Relaxed structures: P4/mmm FePt(100) on Fd-3m La2Hf2O7(110)

8 cells of FePt(100) on 1 of La2Hf2O7(110), with [001] along [1-10]; the film is strained by +2.3% and −1.6% in the plane and −0.4% along its normal. The learned potential PET-MAD placed the film on the substrate, for up to three pairs of terminations. DFT then relaxed up to 6 Å on each side of the interface, with the rest of the substrate held and the rest of the film rigid, and the same atoms of each slab alone.

The strained slab of P4/mmm FePt(100) alone (40 Fe and 40 Pt atoms), relaxed in r2SCAN+rVV10:
80
Lattice="7.5917 0 0 0 10.7363 0 0 0 25.6" pbc="T T F"
Fe 1.898 1.577 6.96
Fe 5.694 1.577 6.96
Fe 1.898 4.261 6.96
Fe 5.694 4.261 6.96
Fe 1.898 6.945 6.96
Fe 5.694 6.945 6.96
Fe 1.898 9.629 6.96
Fe 5.694 9.629 6.96
Pt 0.001 0.234 8.003
Pt 3.796 0.234 8.003
Pt 0.001 2.918 8.003
Pt 3.796 2.918 8.003
Pt 0.001 5.603 8.003
Pt 3.796 5.603 8.003
Pt 0.001 8.287 8.003
Pt 3.796 8.287 8.003
Fe 1.898 1.575 9.432
Fe 5.694 1.575 9.432
Fe 1.898 4.259 9.432
Fe 5.694 4.259 9.432
Fe 1.898 6.943 9.432
Fe 5.694 6.943 9.432
Fe 1.898 9.627 9.432
Fe 5.694 9.627 9.432
Pt 0 0.232 10.77
Pt 3.796 0.232 10.77
Pt 0 2.916 10.77
Pt 3.796 2.916 10.77
Pt 0 5.6 10.77
Pt 3.796 5.6 10.77
Pt 0 8.284 10.77
Pt 3.796 8.284 10.77
Fe 1.899 1.573 12.121
Fe 5.694 1.573 12.121
Fe 1.899 4.257 12.121
Fe 5.694 4.257 12.121
Fe 1.899 6.941 12.121
Fe 5.694 6.941 12.121
Fe 1.899 9.625 12.121
Fe 5.694 9.625 12.121
Pt 0.001 0.231 13.479
Pt 3.796 0.231 13.479
Pt 0.001 2.915 13.479
Pt 3.796 2.915 13.479
Pt 0.001 5.599 13.479
Pt 3.796 5.599 13.479
Pt 0.001 8.283 13.479
Pt 3.796 8.283 13.479
Fe 1.899 1.573 14.837
Fe 5.694 1.573 14.837
Fe 1.899 4.257 14.837
Fe 5.694 4.257 14.837
Fe 1.899 6.941 14.837
Fe 5.694 6.941 14.837
Fe 1.899 9.625 14.837
Fe 5.694 9.625 14.837
Pt 0.001 0.231 16.195
Pt 3.796 0.231 16.195
Pt 0.001 2.915 16.195
Pt 3.796 2.915 16.195
Pt 0.001 5.599 16.195
Pt 3.796 5.599 16.195
Pt 0.001 8.283 16.195
Pt 3.796 8.283 16.195
Fe 1.899 1.573 17.553
Fe 5.694 1.573 17.553
Fe 1.899 4.257 17.553
Fe 5.694 4.257 17.553
Fe 1.899 6.941 17.553
Fe 5.694 6.941 17.553
Fe 1.899 9.625 17.553
Fe 5.694 9.625 17.553
Pt 0.001 0.231 18.911
Pt 3.796 0.231 18.911
Pt 0.001 2.915 18.911
Pt 3.796 2.915 18.911
Pt 0.001 5.599 18.911
Pt 3.796 5.599 18.911
Pt 0.001 8.283 18.911
Pt 3.796 8.283 18.911

The interface (40 Fe, 20 Hf, 20 La, 70 O and 40 Pt atoms), relaxed in r2SCAN+rVV10:
190
Lattice="7.5917 0 0 0 10.7363 0 0 0 48" pbc="T T F"
O 1.687 8.109 7.318
O 5.905 8.106 7.323
La 3.79 9.571 7.528
Hf 7.59 9.229 7.662
O 1.476 0.012 7.879
O 6.118 0.011 7.877
O 3.797 0.723 9.156
La 1.924 6.697 9.29
La 5.668 6.697 9.289
O 3.793 8.301 9.345
O 0 2.124 9.41
O 3.796 5.185 9.399
O 0.001 5.505 9.427
Hf 1.805 1.203 9.48
Hf 5.788 1.2 9.48
O 0.002 8.545 9.474
O 2.256 2.701 10.845
O 5.335 2.703 10.842
O 1.581 10.7 10.981
O 6.01 10.699 10.984
La 7.59 4.045 11.145
Hf 3.795 4.097 11.17
Hf 0 9.323 11.371
La 3.795 9.255 11.386
O 2.236 5.364 11.667
O 5.355 5.362 11.669
O 1.579 8.074 11.658
O 6.014 8.072 11.655
O 3.796 0 13.191
La 1.898 1.342 13.191
La 5.694 1.342 13.191
O 0 2.684 13.191
O 3.796 3.165 13.191
O 0 5.849 13.191
Hf 1.898 6.71 13.191
Hf 5.694 6.71 13.191
O 3.796 7.572 13.191
O 0 10.256 13.191
O 2.238 5.368 14.749
O 5.354 5.368 14.749
O 1.558 8.052 14.749
O 6.034 8.052 14.749
La 0 4.026 15.089
Hf 3.796 4.026 15.089
Hf 0 9.394 15.089
La 3.796 9.394 15.089
O 1.558 0 15.429
O 6.034 0 15.429
O 2.238 2.684 15.429
O 5.354 2.684 15.429
O 3.796 0.481 16.987
Hf 1.898 1.342 16.987
Hf 5.694 1.342 16.987
O 0 2.203 16.987
O 3.796 4.887 16.987
O 0 5.368 16.987
La 1.898 6.71 16.987
La 5.694 6.71 16.987
O 3.796 8.052 16.987
O 0 8.533 16.987
O 1.558 0 18.545
O 6.034 0 18.545
O 2.238 2.684 18.545
O 5.354 2.684 18.545
La 0 4.026 18.885
Hf 3.796 4.026 18.885
Hf 0 9.394 18.885
La 3.796 9.394 18.885
O 2.238 5.368 19.224
O 5.354 5.368 19.224
O 1.558 8.052 19.224
O 6.034 8.052 19.224
O 0 5.867 20.739
O 3.795 0.031 20.764
La 1.914 1.404 20.765
La 5.672 1.409 20.768
O 0 2.714 20.819
O 3.796 3.177 20.813
Hf 1.885 6.668 20.773
Hf 5.707 6.668 20.773
O 3.796 7.568 20.784
O 0.001 10.289 20.791
O 2.224 5.331 22.298
O 5.368 5.331 22.298
O 1.547 8.039 22.323
O 6.044 8.039 22.323
Hf 0 9.331 22.631
La 3.795 9.262 22.564
Hf 3.796 4.098 22.815
La 0.001 4.018 22.856
O 1.609 10.71 23.017
O 5.982 10.71 23.017
O 2.253 2.703 23.141
O 5.339 2.701 23.139
Hf 1.82 1.238 24.491
Hf 5.771 1.238 24.491
O 0 5.505 24.529
O 0 2.114 24.568
O 3.797 5.161 24.554
La 1.936 6.68 24.607
La 5.659 6.684 24.602
O 3.796 8.235 24.552
O 7.591 8.711 24.561
O 3.796 0.766 24.812
O 1.479 0.074 26.179
O 6.112 0.073 26.179
La 3.795 9.621 26.421
O 1.703 8.08 26.508
O 5.889 8.079 26.508
Hf 7.591 9.303 26.473
Pt 1.71 0.157 28.461
Pt 5.88 0.157 28.46
Pt 1.926 2.811 28.516
Pt 5.664 2.811 28.516
Pt 1.85 5.455 28.533
Pt 5.739 5.455 28.534
Pt 1.89 8.121 28.576
Pt 5.699 8.121 28.576
Fe 3.795 1.399 29.71
Fe 3.795 4.169 29.749
Fe 7.591 4.144 29.808
Fe 3.795 6.802 29.803
Fe 3.795 9.551 29.796
Fe 7.591 1.558 29.855
Fe 7.591 6.811 29.878
Fe 7.591 9.44 29.868
Pt 1.901 0.127 31.131
Pt 5.688 0.127 31.131
Pt 1.932 2.804 31.191
Pt 5.657 2.804 31.191
Pt 1.916 5.489 31.203
Pt 5.673 5.489 31.203
Pt 1.93 8.173 31.196
Pt 5.659 8.173 31.196
Fe 7.591 4.143 32.547
Fe 3.795 1.451 32.562
Fe 7.59 1.46 32.556
Fe 3.795 4.142 32.58
Fe 3.795 6.834 32.59
Fe 7.59 6.833 32.566
Fe 3.795 9.529 32.57
Fe 7.59 9.517 32.559
Pt 1.897 0.121 33.864
Pt 5.692 0.121 33.864
Pt 1.897 2.805 33.864
Pt 5.692 2.805 33.864
Pt 1.897 5.489 33.864
Pt 5.692 5.489 33.864
Pt 1.897 8.173 33.864
Pt 5.692 8.173 33.864
Fe 3.795 1.463 35.222
Fe 7.59 1.463 35.222
Fe 3.795 4.147 35.222
Fe 7.59 4.147 35.222
Fe 3.795 6.831 35.222
Fe 7.59 6.831 35.222
Fe 3.795 9.515 35.222
Fe 7.59 9.515 35.222
Pt 1.897 0.121 36.58
Pt 5.692 0.121 36.58
Pt 1.897 2.805 36.58
Pt 5.692 2.805 36.58
Pt 1.897 5.489 36.58
Pt 5.692 5.489 36.58
Pt 1.897 8.173 36.58
Pt 5.692 8.173 36.58
Fe 3.795 1.463 37.938
Fe 7.59 1.463 37.938
Fe 3.795 4.147 37.938
Fe 7.59 4.147 37.938
Fe 3.795 6.831 37.938
Fe 7.59 6.831 37.938
Fe 3.795 9.515 37.938
Fe 7.59 9.515 37.938
Pt 1.897 0.121 39.295
Pt 5.692 0.121 39.295
Pt 1.897 2.805 39.295
Pt 5.692 2.805 39.295
Pt 1.897 5.489 39.295
Pt 5.692 5.489 39.295
Pt 1.897 8.173 39.295
Pt 5.692 8.173 39.295
Fe 3.795 1.463 40.653
Fe 7.59 1.463 40.653
Fe 3.795 4.147 40.653
Fe 7.59 4.147 40.653
Fe 3.795 6.831 40.653
Fe 7.59 6.831 40.653
Fe 3.795 9.515 40.653
Fe 7.59 9.515 40.653

The strained slab of P4/mmm FePt(100) alone (40 Fe and 40 Pt atoms), relaxed in r2SCAN+rVV10:
80
Lattice="7.5917 0 0 0 10.7363 0 0 0 25.6" pbc="T T F"
Pt 1.894 0.114 6.785
Pt 5.69 0.114 6.785
Pt 1.894 2.798 6.785
Pt 5.69 2.798 6.785
Pt 1.894 5.482 6.785
Pt 5.69 5.482 6.785
Pt 1.894 8.166 6.785
Pt 5.69 8.166 6.785
Fe 3.792 1.455 8.038
Fe 7.588 1.455 8.038
Fe 3.792 4.139 8.038
Fe 7.588 4.139 8.038
Fe 3.792 6.823 8.038
Fe 7.588 6.823 8.038
Fe 3.792 9.507 8.038
Fe 7.588 9.507 8.038
Pt 1.894 0.112 9.448
Pt 5.69 0.112 9.448
Pt 1.894 2.796 9.448
Pt 5.69 2.796 9.448
Pt 1.894 5.481 9.448
Pt 5.69 5.481 9.448
Pt 1.894 8.165 9.448
Pt 5.69 8.165 9.448
Fe 3.792 1.454 10.815
Fe 7.588 1.454 10.815
Fe 3.792 4.138 10.815
Fe 7.588 4.138 10.815
Fe 3.792 6.822 10.815
Fe 7.588 6.822 10.815
Fe 3.792 9.506 10.815
Fe 7.588 9.506 10.815
Pt 1.894 0.112 12.121
Pt 5.69 0.112 12.121
Pt 1.894 2.796 12.121
Pt 5.69 2.796 12.121
Pt 1.894 5.48 12.121
Pt 5.69 5.48 12.121
Pt 1.894 8.164 12.121
Pt 5.69 8.164 12.121
Fe 3.792 1.454 13.479
Fe 7.588 1.454 13.479
Fe 3.792 4.138 13.479
Fe 7.588 4.138 13.479
Fe 3.792 6.822 13.479
Fe 7.588 6.822 13.479
Fe 3.792 9.506 13.479
Fe 7.588 9.506 13.479
Pt 1.894 0.112 14.837
Pt 5.69 0.112 14.837
Pt 1.894 2.796 14.837
Pt 5.69 2.796 14.837
Pt 1.894 5.48 14.837
Pt 5.69 5.48 14.837
Pt 1.894 8.164 14.837
Pt 5.69 8.164 14.837
Fe 3.792 1.454 16.195
Fe 7.588 1.454 16.195
Fe 3.792 4.138 16.195
Fe 7.588 4.138 16.195
Fe 3.792 6.822 16.195
Fe 7.588 6.822 16.195
Fe 3.792 9.506 16.195
Fe 7.588 9.506 16.195
Pt 1.894 0.112 17.553
Pt 5.69 0.112 17.553
Pt 1.894 2.796 17.553
Pt 5.69 2.796 17.553
Pt 1.894 5.48 17.553
Pt 5.69 5.48 17.553
Pt 1.894 8.164 17.553
Pt 5.69 8.164 17.553
Fe 3.792 1.454 18.911
Fe 7.588 1.454 18.911
Fe 3.792 4.138 18.911
Fe 7.588 4.138 18.911
Fe 3.792 6.822 18.911
Fe 7.588 6.822 18.911
Fe 3.792 9.506 18.911
Fe 7.588 9.506 18.911
